Relaxed point defects in CsSmP2S6 (P21)

Each is one defect in a periodic cell, named by the atoms that it adds and removes. Nearby atoms may have rearranged, and its site needn't be the most stable one. Unless it was free, the lattice is the bulk crystal's, which may come from another functional.

S in place of one Sm atom (Cs6P12S37Sm5, charge -3), loosely relaxed in r2SCAN:
60
Lattice="6.6086 7.404 -0.4612 5.5503 0 10.658 13.2171 -7.404 -0.9224" pbc="T T T"
Sm 17.917 -2.039 -1.225
S 11.963 1.297 -0.774
Sm 8.483 1.617 -0.588
S 7.458 4.409 -0.466
S 7.497 -2.874 -0.412
S 16.303 -0.742 0.68
P 12.142 -5.797 0.886
S 10.844 -4.297 0.938
S 9.551 -0.624 1.135
S 10.285 3.16 1.087
P 5.455 1.563 1.342
P 11.852 1.854 1.278
S 3.978 2.966 1.344
S 19.371 -1.547 1.366
S 3.008 -0.66 1.409
S 14.01 -5.349 1.532
P 17.957 -0.137 1.644
S 12.64 -1.294 1.929
S 7.208 2.19 2.046
S 13.493 2.522 2.065
S 5.977 -1.565 2.336
P 11.146 -0.018 2.263
P 4.614 -0.123 2.542
S 17.68 0.459 3.526
Cs 17.61 -3.368 3.872
S 10.837 0.385 4.187
Cs 11.24 -3.398 4.45
Cs 20.938 0.125 4.416
S 4.261 0.483 4.394
Cs 11.069 3.978 4.548
Cs 14.41 0.463 4.753
Cs 7.606 0.205 5.203
S 14.571 -2.834 5.329
S 14.463 4.169 5.279
S 7.828 3.885 5.632
S 19.499 2.316 6.65
S 18.292 -1.683 6.929
P 14.26 -3.659 7.142
P 14.097 3.592 7.137
S 12.746 2.144 7.394
P 7.542 3.386 7.538
P 20.003 -2.272 7.745
S 11.547 -1.421 7.696
S 21.507 -0.928 7.734
S 11.518 5.886 7.662
S 6.17 1.958 7.826
S 15.903 -4.064 8.216
S 15.752 3.091 8.225
P 13.319 -2.073 8.418
S 14.792 -0.59 8.399
P 13.277 5.262 8.352
S 9.211 2.9 8.625
S 8.183 -0.771 8.776
S 19.714 -3.104 9.622
S 19.129 0.181 9.616
S 17.898 -6.711 9.689
Sm 17.111 -1.771 9.821
S 11.28 0.711 10.157
Sm 10.394 -2.084 10.286
Sm 7.369 1.581 10.473

S in place of one Sm atom (Cs6P12S37Sm5, charge -5), loosely relaxed in r2SCAN:
60
Lattice="6.6086 7.404 -0.4612 5.5503 0 10.658 13.2171 -7.404 -0.9224" pbc="T T T"
S 14.114 -3.031 -0.864
S 11.655 0.91 -0.781
S 14.737 1.77 -0.837
S 7.678 -3.71 -0.476
S 7.497 4.395 -0.501
Sm 4.798 5.298 -0.25
Sm 1.902 1.586 -0.123
S 16.37 -0.849 0.782
P 12.219 -5.898 0.962
S 10.896 -4.435 0.999
S 10.321 3.172 1.028
S 9.366 -0.826 1.144
P 11.724 1.685 1.115
S 3.156 -0.708 1.273
P 5.582 1.523 1.297
S 4.071 2.919 1.38
S 19.462 -1.65 1.459
S 14.095 -5.439 1.593
P 18.041 -0.25 1.717
S 12.518 -1.416 1.769
S 7.312 2.161 2.031
S 13.299 2.28 2.121
P 11.016 -0.147 2.159
S 6.118 -1.602 2.293
P 4.725 -0.188 2.446
S 17.785 0.377 3.596
S 10.762 0.243 4.103
Cs 17.543 -3.346 4.169
S 4.317 0.423 4.307
Cs 11.038 -3.395 4.379
Cs 11.033 3.9 4.447
Cs 21.096 0.399 4.607
Cs 14.362 0.447 4.772
S 14.327 -2.842 5.136
S 14.372 4.275 5.231
Cs 7.617 0.323 5.296
S 7.78 4.148 5.786
S 19.277 2.411 6.537
P 14.022 -3.535 7.035
P 14.127 3.662 7.107
S 18.28 -1.371 7.3
S 11.413 -1.422 7.413
S 12.801 2.188 7.358
P 7.497 3.575 7.675
S 11.497 5.896 7.665
S 15.847 -4.03 7.83
S 6.131 2.128 7.918
P 19.993 -2.109 7.989
S 21.541 -0.837 7.953
S 15.825 3.137 8.094
S 14.853 -0.613 8.261
P 13.287 5.306 8.348
P 13.133 -1.986 8.496
S 9.191 2.999 8.686
S 8.148 -0.7 8.765
S 17.987 -6.776 9.756
Sm 16.707 -2.064 9.816
Sm 14.29 1.553 9.971
Sm 10.815 -2.142 10.077
S 11.41 0.744 10.093

S in place of one Sm atom (Cs6P12S37Sm5, charge +2, atomic moments summing to 0.7 μB), loosely relaxed in r2SCAN:
60
Lattice="6.6086 7.404 -0.4612 5.5503 0 10.658 13.2171 -7.404 -0.9224" pbc="T T T"
S 12.29 0.997 -0.833
Sm 8.358 1.697 -0.538
S 7.522 4.471 -0.418
Sm 4.66 -2.03 -0.222
S 7.426 -2.801 -0.148
S 10.48 -4.427 0.05
S 16.159 -0.71 0.457
P 12.09 -5.951 0.564
S 9.729 -0.509 0.945
S 10.491 3.056 1.058
P 12.1 1.827 1.228
S 19.212 -1.467 1.313
S 13.674 -5.082 1.364
P 5.41 1.596 1.371
S 3.925 3.013 1.364
S 2.89 -0.545 1.534
P 17.758 -0.101 1.481
S 12.703 -1.465 1.782
S 13.755 2.454 1.975
S 7.171 2.237 2.053
P 11.312 -0.058 2.16
S 5.882 -1.512 2.386
P 4.554 -0.039 2.628
S 17.485 0.705 3.264
Cs 17.596 -3.29 3.892
Cs 20.853 0.162 4.127
S 10.959 0.34 4.053
Cs 11.137 -3.285 4.47
S 4.272 0.591 4.475
Cs 11.098 3.93 4.568
Cs 14.393 0.236 4.871
Cs 7.657 0.216 5.213
S 14.531 4.062 5.333
S 7.776 4.067 5.61
S 14.596 -3.64 5.817
S 18.199 -1.405 7.16
P 14.163 3.53 7.195
S 19.477 1.913 7.32
S 12.782 2.104 7.47
P 7.504 3.519 7.48
S 11.552 5.807 7.617
P 14.167 -3.862 7.708
S 11.547 -1.623 7.745
S 21.528 -0.867 7.679
P 19.956 -2.154 7.778
S 6.107 2.132 7.824
S 14.756 -0.744 8.407
S 15.782 3.038 8.361
P 13.316 5.246 8.353
S 16.092 -4.313 8.634
S 9.175 3.005 8.552
P 13.232 -2.076 8.679
S 8.188 -0.742 8.758
S 19.769 1.142 9.213
S 18.001 -6.87 9.471
S 19.726 -2.959 9.644
Sm 17.104 -1.83 9.84
S 11.174 0.748 10.174
Sm 10.282 5.238 10.282
Sm 7.48 1.623 10.404

S in place of one Sm atom (Cs6P12S37Sm5, charge -2, atomic moments summing to 0.6 μB), loosely relaxed in r2SCAN:
60
Lattice="6.6086 7.404 -0.4612 5.5503 0 10.658 13.2171 -7.404 -0.9224" pbc="T T T"
S 14.096 -2.977 -0.857
S 12.53 -6.885 -0.828
S 7.321 -2.797 -0.456
S 7.517 4.375 -0.49
Sm 4.771 5.27 -0.262
Sm 1.873 1.653 -0.085
S 10.339 -4.058 0.617
S 16.399 -0.811 0.767
P 12.268 -6.012 1.027
P 11.908 1.687 1.007
S 10.387 3.085 1.016
S 9.44 -0.639 1.081
P 5.526 1.541 1.33
S 4.039 2.95 1.403
S 19.448 -1.813 1.477
S 2.986 -0.605 1.464
S 14.042 -5.306 1.684
P 18.101 -0.351 1.748
S 12.504 -1.489 1.779
S 13.571 2.321 1.811
S 7.288 2.155 2.009
P 11.097 -0.077 2.13
S 5.954 -1.61 2.325
P 4.654 -0.12 2.548
S 17.805 0.29 3.618
Cs 17.62 -3.414 3.999
S 10.863 0.322 4.061
Cs 11.062 -3.508 4.332
S 4.343 0.488 4.408
Cs 21.083 0.266 4.529
Cs 11.035 3.897 4.484
Cs 14.386 0.331 4.631
S 14.426 4.214 5.235
S 14.462 -3.147 5.34
Cs 7.666 0.318 5.288
S 7.765 4.088 5.779
S 19.154 2.199 6.773
P 13.857 -3.777 7.125
P 14.119 3.617 7.1
S 18.201 -1.478 7.229
S 12.808 2.127 7.34
S 11.423 -1.393 7.584
P 7.463 3.537 7.662
S 11.477 5.854 7.671
P 19.956 -2.136 7.949
S 21.47 -0.822 7.924
S 6.09 2.108 7.948
S 15.711 -4.344 8.099
S 15.798 3.128 8.159
S 14.719 -0.735 8.262
P 13.259 5.263 8.337
P 13.134 -2.061 8.366
S 9.151 3.005 8.704
S 8.115 -0.706 8.781
S 15.096 -5.256 9.842
Sm 16.93 -1.851 9.83
S 17.507 0.931 9.773
Sm 14.165 1.593 9.988
S 11.305 0.716 10.135
Sm 10.231 -2.04 10.296

S in place of one Sm atom (Cs6P12S37Sm5, charge -4, atomic moments summing to 0.6 μB), loosely relaxed in r2SCAN:
60
Lattice="6.6086 7.404 -0.4612 5.5503 0 10.658 13.2171 -7.404 -0.9224" pbc="T T T"
S 14.102 -3.025 -0.853
S 14.761 1.813 -0.87
S 11.652 0.894 -0.802
S 7.49 4.389 -0.504
S 7.745 -3.689 -0.305
Sm 4.791 5.314 -0.247
Sm 1.897 1.593 -0.128
S 16.364 -0.831 0.788
P 12.225 -5.9 0.964
S 10.899 -4.431 1.013
S 10.346 3.181 1.007
S 9.373 -0.814 1.137
P 11.73 1.669 1.091
S 3.168 -0.72 1.258
P 5.587 1.519 1.289
S 19.453 -1.652 1.449
S 4.08 2.911 1.377
S 14.097 -5.435 1.594
P 18.043 -0.245 1.72
S 12.52 -1.423 1.775
S 7.323 2.153 2.012
S 13.325 2.243 2.076
S 6.123 -1.623 2.246
P 11.02 -0.149 2.158
P 4.739 -0.199 2.434
S 17.796 0.377 3.6
Cs 17.538 -3.347 4.149
S 10.772 0.257 4.095
S 4.337 0.389 4.295
Cs 11.031 -3.415 4.387
Cs 11.018 3.907 4.445
Cs 21.099 0.392 4.589
Cs 14.381 0.424 4.731
S 14.303 -2.883 5.162
S 14.371 4.273 5.224
Cs 7.628 0.343 5.312
S 7.764 4.168 5.793
S 19.272 2.382 6.608
P 14.029 -3.579 7.048
P 14.118 3.657 7.095
S 18.249 -1.38 7.307
S 12.801 2.178 7.348
S 11.429 -1.362 7.424
P 7.487 3.59 7.679
S 11.513 5.917 7.665
S 15.843 -4.045 7.857
S 6.133 2.134 7.931
P 19.969 -2.103 7.997
S 21.512 -0.821 7.966
S 15.821 3.14 8.09
S 14.803 -0.617 8.26
P 13.289 5.299 8.346
P 13.153 -1.949 8.395
S 9.181 3.035 8.7
S 8.179 -0.726 8.771
S 17.975 -6.768 9.755
Sm 16.725 -2.082 9.848
Sm 14.271 1.581 9.98
Sm 10.724 -2.125 10.09
S 11.407 0.729 10.081

S in place of one P atom (Cs6P11S37Sm6, charge +1), relaxed in r2SCAN:
60
Lattice="6.6086 7.404 -0.4612 5.5503 0 10.658 13.2171 -7.404 -0.9224" pbc="T T T"
Sm 17.962 -2.063 -1.242
Sm 15.105 1.58 -1.054
S 14.138 -2.963 -0.878
Sm 11.428 -2.04 -0.745
Sm 8.426 1.675 -0.57
S 7.474 -3.024 -0.399
S 7.513 4.452 -0.411
Sm 4.659 -2.072 -0.24
S 16.212 -0.625 0.579
P 12.097 -5.832 0.881
S 10.6 -4.421 0.891
P 12.084 1.604 0.871
S 9.64 -0.615 1.024
S 10.568 2.973 0.951
S 19.23 -1.564 1.367
P 5.477 1.564 1.359
S 3.992 2.974 1.377
S 2.968 -0.604 1.534
S 13.858 2.31 1.486
S 13.856 -5.19 1.56
P 17.888 -0.109 1.648
S 12.668 -1.531 1.833
S 7.242 2.201 2.034
P 11.301 -0.095 2.111
S 5.984 -1.579 2.314
P 4.654 -0.107 2.595
S 17.606 0.477 3.513
Cs 17.629 -3.388 3.985
S 11 0.484 3.972
Cs 20.974 0.23 4.26
Cs 10.994 -3.374 4.391
S 4.39 0.48 4.46
Cs 11.011 4.031 4.516
Cs 14.385 0.399 4.753
S 14.385 -3.187 5.317
Cs 7.76 0.319 5.26
S 14.416 4.16 5.311
S 7.773 4.148 5.754
S 19.36 2.11 6.947
P 14.168 -3.971 7.085
P 14.111 3.584 7.174
S 18.117 -1.506 7.259
S 12.764 2.128 7.456
P 7.491 3.577 7.622
S 11.529 -1.537 7.75
S 11.527 5.91 7.709
P 19.897 -2.134 7.915
S 21.386 -0.721 7.863
S 6.143 2.129 7.91
S 15.775 -4.354 8.231
S 15.77 3.068 8.27
S 13.272 -2.173 8.407
S 14.736 -0.764 8.379
P 13.292 5.276 8.383
S 9.16 3.079 8.705
S 8.186 -0.725 8.81
S 17.869 -6.673 9.685
S 17.868 0.741 9.679
S 11.255 0.695 10.17
Sm 7.415 1.643 10.509

S in place of one P atom (Cs6P11S37Sm6, charge +3), relaxed in r2SCAN:
60
Lattice="6.6086 7.404 -0.4612 5.5503 0 10.658 13.2171 -7.404 -0.9224" pbc="T T T"
S 14.089 -2.756 -0.972
S 12.301 0.784 -0.846
Sm 15.061 1.623 -0.721
Sm 11.318 -2.001 -0.621
Sm 8.503 1.723 -0.582
S 7.487 -3.031 -0.464
S 7.716 4.562 -0.406
Sm 5.039 5.378 -0.335
Sm 4.68 -2.017 -0.249
S 16.346 -0.633 0.502
P 12.187 -5.78 0.853
S 10.65 -4.411 0.97
P 12.073 1.649 1.008
S 10.596 3.042 1.021
S 9.629 -0.564 1.165
S 19.349 -1.543 1.317
P 5.571 1.631 1.273
S 4.087 3.057 1.271
S 13.934 -5.068 1.485
S 3.046 -0.477 1.547
P 18.012 -0.078 1.61
S 13.838 2.309 1.705
S 12.694 -1.491 1.866
S 7.316 2.296 1.966
S 6.064 -1.517 2.247
P 11.322 -0.066 2.22
P 4.784 -0.008 2.548
S 17.729 0.486 3.479
Cs 21.301 -0.035 3.67
Cs 17.463 -3.301 3.841
S 11.111 0.484 4.096
Cs 10.853 -3.236 4.283
S 4.629 0.64 4.404
Cs 11.068 4.059 4.539
Cs 14.487 0.456 4.855
Cs 7.894 0.367 5.239
S 14.449 4.213 5.305
S 7.668 4.2 5.645
S 13.365 -4.972 6.189
S 14.561 -3.464 7.087
S 17.718 -1.65 7.199
S 19.371 1.216 7.217
P 14.189 3.642 7.172
S 12.81 2.23 7.494
P 7.425 3.67 7.513
S 11.549 -1.588 7.59
S 20.81 -0.283 7.573
S 11.627 5.975 7.709
P 19.539 -2.143 7.766
S 6.166 2.169 7.873
S 15.86 3.115 8.256
S 15.745 -4.413 8.379
P 13.237 -2.056 8.445
S 14.743 -0.704 8.42
P 13.417 5.369 8.364
S 9.089 3.37 8.656
S 8.282 -0.614 8.773
S 17.933 -6.587 9.642
S 11.321 0.751 10.089
Sm 7.507 1.742 10.447

S in place of one P atom (Cs6P11S37Sm6, charge -1), loosely relaxed in r2SCAN:
60
Lattice="6.6086 7.404 -0.4612 5.5503 0 10.658 13.2171 -7.404 -0.9224" pbc="T T T"
Sm 15.094 1.67 -1.036
S 14.082 -2.934 -0.928
S 12.444 0.768 -0.814
Sm 11.239 -1.879 -0.738
S 7.476 4.504 -0.422
S 16.215 -0.608 0.55
P 12.074 -5.78 0.873
S 10.587 -4.38 0.921
P 12.198 1.607 1.028
S 10.68 2.997 0.982
S 19.236 -1.517 1.34
S 9.651 -0.562 1.298
P 5.501 1.58 1.306
S 3.997 2.984 1.33
S 13.854 -5.176 1.546
S 3.013 -0.607 1.454
P 17.875 -0.08 1.624
S 13.966 2.238 1.7
S 12.697 -1.552 1.904
S 7.223 2.239 2.041
S 6.045 -1.55 2.242
P 11.386 -0.089 2.264
P 4.683 -0.106 2.526
S 17.574 0.48 3.496
Cs 17.663 -3.386 3.926
S 11.194 0.493 4.153
Cs 10.979 -3.398 4.348
Cs 20.938 0.288 4.407
S 4.387 0.45 4.403
Cs 11.092 4.034 4.478
S 14.409 -3.653 5.151
Cs 14.511 0.177 5.175
Cs 7.835 0.343 5.177
S 14.439 4.236 5.332
S 7.819 4.197 5.72
S 14.767 -2.913 6.975
S 19.065 2.245 7.112
S 18.131 -1.395 7.214
P 14.099 3.651 7.192
S 12.742 2.214 7.436
S 11.43 -1.836 7.523
P 7.497 3.638 7.591
S 11.512 5.975 7.69
S 6.163 2.168 7.84
P 19.869 -2.081 7.89
S 21.373 -0.667 7.865
P 12.727 -3.251 8.059
S 15.852 -4.155 8.219
S 15.741 3.155 8.308
P 13.274 5.339 8.394
S 14.922 -0.484 8.665
S 9.158 3.13 8.682
S 8.166 -0.662 8.806
Sm 23.516 -2.017 9.384
S 17.83 -6.601 9.662
S 13.012 -3.114 10.079
S 11.301 0.73 10.117
Sm 14.127 1.566 10.055
Sm 10.308 -2.052 10.305
Sm 7.391 1.702 10.479

S in place of one P atom (Cs6P11S37Sm6, charge -3), loosely relaxed in r2SCAN:
60
Lattice="6.6086 7.404 -0.4612 5.5503 0 10.658 13.2171 -7.404 -0.9224" pbc="T T T"
Sm 17.961 -2.072 -1.251
S 12.634 0.676 -0.785
S 7.436 4.379 -0.445
Sm 4.718 -2.027 -0.224
S 7.108 -3.466 -0.076
S 16.194 -0.59 0.502
P 12.048 -5.777 0.836
S 10.577 -4.386 0.868
S 10.549 2.785 0.902
S 9.548 -0.746 1.047
P 12.14 1.469 1.032
S 19.228 -1.499 1.339
P 5.412 1.685 1.404
S 13.82 -5.162 1.522
S 3.896 3.086 1.467
S 2.917 -0.543 1.583
P 17.84 -0.071 1.586
S 12.573 -1.718 1.861
S 13.704 2.139 2.038
P 11.235 -0.271 2.115
S 7.165 2.263 2.124
S 5.966 -1.436 2.35
P 4.594 -0.004 2.627
S 17.512 0.478 3.461
Cs 17.803 -3.365 3.965
S 10.904 0.267 4.01
Cs 20.898 0.256 4.311
Cs 11.168 3.857 4.325
S 4.308 0.542 4.51
Cs 11.177 -3.453 4.62
S 14.682 -3.763 4.878
Cs 14.304 -0.182 4.912
Cs 7.705 0.336 5.236
S 14.452 4.298 5.314
S 7.98 4.106 5.717
P 14.161 -3.517 6.86
S 19.539 2.213 6.857
S 18.283 -1.389 7.087
P 14.116 3.638 7.157
S 12.77 2.157 7.303
P 7.587 3.58 7.59
S 11.444 5.86 7.671
P 19.974 -2.112 7.818
S 21.516 -0.768 7.786
S 6.19 2.17 7.823
S 11.36 -1.607 7.923
S 15.846 -4.105 8.113
S 15.296 -0.301 8.188
S 15.743 3.173 8.274
P 13.215 5.273 8.394
S 9.211 3.026 8.703
S 8.059 -0.699 8.867
S 12.851 -1.808 9.313
Sm 20.802 1.744 9.29
S 17.852 -6.661 9.653
S 19.668 -2.936 9.662
Sm 16.831 -1.912 9.667
Sm 14.11 1.385 9.854
S 11.106 0.887 10.206
Sm 7.402 1.68 10.516

S in place of one P atom (Cs6P11S37Sm6, charge -5), relaxed in r2SCAN:
60
Lattice="6.6086 7.404 -0.4612 5.5503 0 10.658 13.2171 -7.404 -0.9224" pbc="T T T"
Sm 17.906 -2.138 -1.107
S 14.147 -2.978 -0.847
S 12.605 0.562 -0.784
S 7.353 4.306 -0.418
S 7.559 -3.141 -0.307
S 6.058 1.019 -0.228
Sm 1.812 1.621 -0.033
S 16.172 -0.606 0.676
S 10.589 2.772 0.716
P 12.061 -5.858 0.936
S 10.613 -4.448 0.95
S 9.53 -0.741 0.938
P 12.11 1.447 0.994
S 3.186 -0.597 1.285
S 19.184 -1.567 1.517
S 3.911 2.969 1.531
S 13.852 -5.275 1.62
P 5.566 1.711 1.621
P 17.829 -0.1 1.732
S 12.476 -1.767 1.927
S 13.658 2.083 2.046
P 11.174 -0.266 2.069
S 6.128 -1.518 2.267
P 4.721 -0.144 2.564
S 7.029 2.485 2.678
S 17.549 0.551 3.582
S 10.801 0.285 3.953
Cs 17.799 -3.511 4.141
Cs 11.083 3.815 4.147
S 4.25 0.245 4.462
Cs 20.903 0.259 4.478
Cs 14.254 -0.2 4.805
S 14.592 -3.753 4.973
S 14.26 4.524 5.244
Cs 11.101 -3.129 5.264
Cs 7.721 0.436 5.4
S 8.021 4.132 5.879
S 19.488 2.084 6.92
S 19.375 -5.198 7.014
P 14.167 -3.661 7.023
P 14.079 3.802 7.083
S 18.306 -1.515 7.205
S 12.887 2.199 7.175
S 10.386 -0.47 7.625
P 7.619 3.555 7.735
S 11.243 5.724 7.753
S 12.422 -0.794 7.926
P 20.019 -2.146 7.968
S 21.499 -0.764 7.964
S 15.44 -0.602 7.999
S 15.916 -4.386 8.102
S 15.817 3.347 8.062
P 13.061 5.26 8.46
S 7.774 -0.639 8.927
S 9.218 2.948 8.853
Sm 14.327 1.23 9.452
Sm 20.626 1.913 9.488
Sm 16.768 -2.127 9.702
S 17.867 -6.764 9.771
Sm 10.839 -1.784 9.96

S in place of one P atom (Cs6P11S37Sm6, charge +2, atomic moments summing to 0.6 μB), loosely relaxed in r2SCAN:
60
Lattice="6.6086 7.404 -0.4612 5.5503 0 10.658 13.2171 -7.404 -0.9224" pbc="T T T"
Sm 17.977 -2.048 -1.249
Sm 15.172 1.556 -0.973
S 14.172 -2.949 -0.854
Sm 11.461 -1.99 -0.703
Sm 8.477 1.773 -0.549
S 7.532 4.526 -0.377
Sm 4.754 -2.003 -0.306
S 16.233 -0.592 0.621
P 12.121 -5.795 0.865
S 10.623 -4.378 0.851
P 12.161 1.673 0.896
S 10.668 3.057 0.948
S 9.696 -0.543 1.067
P 5.543 1.601 1.344
S 19.232 -1.525 1.362
S 4.03 2.985 1.377
S 3.067 -0.597 1.545
S 13.946 2.308 1.536
S 13.879 -5.165 1.552
P 17.92 -0.046 1.664
S 12.73 -1.464 1.84
S 7.29 2.267 2.04
P 11.367 -0.016 2.129
S 6.113 -1.548 2.236
P 4.777 -0.093 2.571
S 17.684 0.593 3.522
Cs 17.576 -3.379 3.988
Cs 21.146 -0.004 3.993
S 11.105 0.571 3.992
Cs 10.575 -3.104 4.071
S 4.555 0.49 4.446
Cs 11.018 4.1 4.486
Cs 14.458 0.496 4.825
Cs 7.878 0.389 5.297
S 14.347 4.249 5.337
S 7.759 4.098 5.751
S 13.044 -4.536 6.109
S 14.575 -3.251 6.937
S 19.167 1.524 6.966
P 14.115 3.654 7.204
S 18.075 -1.588 7.286
S 12.79 2.19 7.5
S 11.629 -1.446 7.568
P 7.495 3.555 7.628
S 11.536 5.954 7.731
S 21.347 -0.707 7.844
P 19.885 -2.165 7.923
S 6.151 2.112 7.933
S 15.741 -4.376 8.085
S 15.812 3.157 8.261
P 13.336 -1.947 8.389
S 14.84 -0.594 8.423
P 13.305 5.339 8.413
S 9.17 3.092 8.711
S 8.21 -0.676 8.826
S 17.834 -6.622 9.663
S 17.941 0.785 9.709
S 13.121 -3.031 10.073
S 11.326 0.754 10.145
Sm 7.447 1.647 10.513

S in place of one P atom (Cs6P11S37Sm6, charge -2, atomic moments summing to 0.6 μB), loosely relaxed in r2SCAN:
60
Lattice="6.6086 7.404 -0.4612 5.5503 0 10.658 13.2171 -7.404 -0.9224" pbc="T T T"
Sm 17.953 -2.008 -1.254
S 14.13 -2.908 -0.933
S 12.426 0.73 -0.838
S 7.357 -3.051 -0.362
S 7.441 4.453 -0.415
Sm 4.741 -2.071 -0.322
S 16.198 -0.548 0.517
P 12.069 -5.759 0.841
S 10.583 -4.357 0.863
P 12.167 1.547 1.012
S 10.642 2.931 0.973
S 9.619 -0.626 1.236
S 19.216 -1.475 1.341
P 5.482 1.587 1.349
S 3.996 3.013 1.374
S 13.835 -5.144 1.538
S 2.97 -0.584 1.489
P 17.847 -0.037 1.602
S 13.913 2.17 1.732
S 12.656 -1.612 1.89
S 7.225 2.214 2.066
P 11.34 -0.155 2.225
S 5.979 -1.536 2.324
P 4.628 -0.081 2.578
S 17.532 0.539 3.468
Cs 17.805 -3.34 3.944
S 11.122 0.419 4.119
Cs 20.85 0.227 4.449
S 4.316 0.502 4.443
Cs 11.127 3.954 4.446
Cs 11.147 -3.381 4.549
S 14.645 -3.858 4.893
Cs 14.46 0.148 5.134
Cs 7.784 0.3 5.209
S 14.446 4.211 5.341
S 7.924 4.168 5.738
S 15.098 -2.935 6.613
S 18.199 -1.398 7.172
S 19.102 2.463 7.176
P 14.085 3.625 7.201
S 12.72 2.186 7.42
P 7.553 3.638 7.61
S 11.284 -1.702 7.715
S 11.476 5.928 7.691
S 6.192 2.194 7.848
P 19.927 -2.061 7.884
S 21.415 -0.641 7.86
S 15.882 -4.12 8.145
P 12.836 -2.974 8.172
S 15.718 3.116 8.311
P 13.24 5.308 8.409
S 14.895 -0.534 8.59
S 9.194 3.113 8.717
S 8.099 -0.673 8.838
Sm 20.579 1.805 9.535
S 17.87 -6.619 9.654
Sm 16.773 -1.92 9.834
Sm 14.106 1.494 10.021
S 11.263 0.734 10.164
Sm 7.402 1.71 10.505

S in place of one P atom (Cs6P11S37Sm6, charge -4, atomic moments summing to 0.6 μB), relaxed in r2SCAN:
60
Lattice="6.6086 7.404 -0.4612 5.5503 0 10.658 13.2171 -7.404 -0.9224" pbc="T T T"
Sm 17.884 -2.194 -1.152
Sm 15.04 1.86 -1.009
S 14.03 -3.078 -0.804
S 12.39 0.721 -0.846
S 7.37 4.334 -0.463
S 6.193 0.923 -0.363
S 8.055 -2.962 -0.188
Sm 1.781 1.572 -0.101
S 16.214 -0.715 0.714
S 10.797 3.076 0.808
P 12.114 -5.972 0.97
P 12.18 1.588 0.982
S 10.667 -4.562 1.067
S 3.312 -0.683 1.067
S 9.477 -0.375 1.158
S 3.984 2.864 1.382
S 19.236 -1.705 1.458
P 5.649 1.622 1.483
S 13.927 -5.43 1.632
P 17.906 -0.236 1.735
S 13.916 2.062 1.82
S 12.399 -1.634 1.872
P 11.22 -0.046 2.154
S 6.211 -1.546 2.292
P 4.755 -0.196 2.436
S 7.099 2.415 2.54
S 17.673 0.397 3.603
Cs 17.702 -3.549 4.034
S 11.008 0.493 4.059
S 4.171 0.26 4.29
Cs 10.953 3.995 4.291
Cs 20.968 0.414 4.714
Cs 14.399 0.022 4.827
Cs 11.019 -3.253 4.856
S 14.484 -3.52 5.183
S 14.225 4.369 5.214
Cs 7.741 0.375 5.312
S 7.841 4.25 5.87
S 19.264 -5.207 6.939
S 19.302 2.343 7.127
P 14.073 3.734 7.09
P 14.119 -3.587 7.208
S 18.131 -1.54 7.316
S 12.932 2.109 7.307
S 10.395 -0.874 7.549
S 12.415 -1.204 7.646
P 7.47 3.584 7.705
S 11.182 5.647 7.705
P 19.854 -2.182 8.04
S 15.855 3.399 8.049
S 21.345 -0.782 8.059
S 15.266 -0.494 8.143
S 15.832 -4.433 8.172
P 13.033 5.249 8.386
S 7.67 -0.6 8.772
S 9.108 2.935 8.758
Sm 14.563 1.504 9.674
S 17.838 -6.804 9.762
Sm 16.407 -2.126 9.883
Sm 11.114 -1.931 9.991
